Relaxed surfaces of Y2Fe5Ni3B2 (P6mm)

Miller indices refer to the conventional cell with roughly a = 5.1 Å, c = 6.9 Å. A slab's termination, or an adsorbate's site, needn't be the most stable one. Unless it was free, the lattice is the bulk crystal's, which may come from another functional.

A (0001) slab (4 B, 10 Fe, 6 Ni and 4 Y atoms, net moment 1.1 μB), relaxed in RPBE with the first 9 atoms held:
24
Lattice="5.1213 0 0 -2.5606 4.4352 0 0 0 27.1931" pbc="T T F"
B 2.561 1.478 11.11
B 0 2.957 11.11
Y 0 0 11.19
Ni 2.561 0 12.566
Ni -1.28 2.218 12.566
Ni 1.28 2.218 12.566
Fe 2.561 1.478 14.627
Fe 0 2.957 14.627
Y 0 0 14.699
Fe 2.561 1.478 7.717
Fe 0 2.957 7.717
Y 0 0 7.784
Fe 2.561 0 9.638
Fe -1.28 2.218 9.638
Fe 1.28 2.218 9.638
Fe 2.561 0 16.584
Fe -1.28 2.218 16.584
Fe 1.28 2.218 16.584
B 2.561 1.478 18.092
B 0 2.957 18.092
Y 0 0 18.25
Ni 2.561 0 19.459
Ni -1.28 2.218 19.459
Ni 1.28 2.218 19.459

A (0001) slab with Cl added as an adsorbate (4 B, 1 Cl, 10 Fe, 6 Ni and 4 Y atoms, net moment 1.1 μB), relaxed in RPBE with the first 18 atoms held:
25
Lattice="5.1213 0 0 -2.5606 4.4352 0 0 0 27.1931" pbc="T T F"
Ni 2.561 0 6.485
Ni -1.28 2.218 6.485
Ni 1.28 2.218 6.485
Y 0 0 7.693
B 2.561 1.478 7.851
B 0 2.957 7.851
Fe 2.561 0 9.359
Fe -1.28 2.218 9.359
Fe 1.28 2.218 9.359
Y 0 0 11.244
Fe 2.561 1.478 11.316
Fe 0 2.957 11.316
Ni 2.561 0 13.377
Ni -1.28 2.218 13.377
Ni 1.28 2.218 13.377
Y 0 0 14.753
B 2.561 1.478 14.833
B 0 2.957 14.833
Fe 2.561 0 16.312
Fe -1.28 2.218 16.303
Fe 1.28 2.218 16.312
Y 0 0 18.199
Fe 2.493 1.439 18.253
Fe 0.068 2.996 18.253
Cl -1.28 2.218 20.072

A (0001) slab with Cl added as an adsorbate (4 B, 1 Cl, 10 Fe, 6 Ni and 4 Y atoms, net moment 0.9 μB), relaxed in RPBE with the first 18 atoms held:
25
Lattice="5.1213 0 0 -2.5606 4.4352 0 0 0 27.1931" pbc="T T F"
Ni 2.561 0 6.485
Ni -1.28 2.218 6.485
Ni 1.28 2.218 6.485
Y 0 0 7.693
B 2.561 1.478 7.851
B 0 2.957 7.851
Fe 2.561 0 9.359
Fe -1.28 2.218 9.359
Fe 1.28 2.218 9.359
Y 0 0 11.244
Fe 2.561 1.478 11.316
Fe 0 2.957 11.316
Ni 2.561 0 13.377
Ni -1.28 2.218 13.377
Ni 1.28 2.218 13.377
Y 0 0 14.753
B 2.561 1.478 14.833
B 0 2.957 14.833
Fe 2.563 0.002 16.32
Fe 1.283 2.218 16.32
Fe 3.828 2.21 16.298
Y 0.038 0.022 18.165
Fe -0.092 2.904 18.195
Fe 2.674 1.544 18.324
Cl 1.59 0.918 20.264

A (0001) slab (4 B, 10 Fe, 6 Ni and 4 Y atoms, net moment 0.9 μB), relaxed in RPBE with the first 18 atoms held:
24
Lattice="5.1213 0 0 -2.5606 4.4352 0 0 0 27.1931" pbc="T T F"
Ni 2.561 0 6.485
Ni -1.28 2.218 6.485
Ni 1.28 2.218 6.485
Y 0 0 7.693
B 2.561 1.478 7.851
B 0 2.957 7.851
Fe 2.561 0 9.359
Fe -1.28 2.218 9.359
Fe 1.28 2.218 9.359
Y 0 0 11.244
Fe 2.561 1.478 11.316
Fe 0 2.957 11.316
Ni 2.561 0 13.377
Ni -1.28 2.218 13.377
Ni 1.28 2.218 13.377
Y 0 0 14.753
B 2.561 1.478 14.833
B 0 2.957 14.833
Fe 2.561 0 16.306
Fe -1.28 2.218 16.305
Fe 1.28 2.218 16.306
Y 0 0 18.16
Fe 2.551 1.473 18.228
Fe 0.009 2.962 18.228
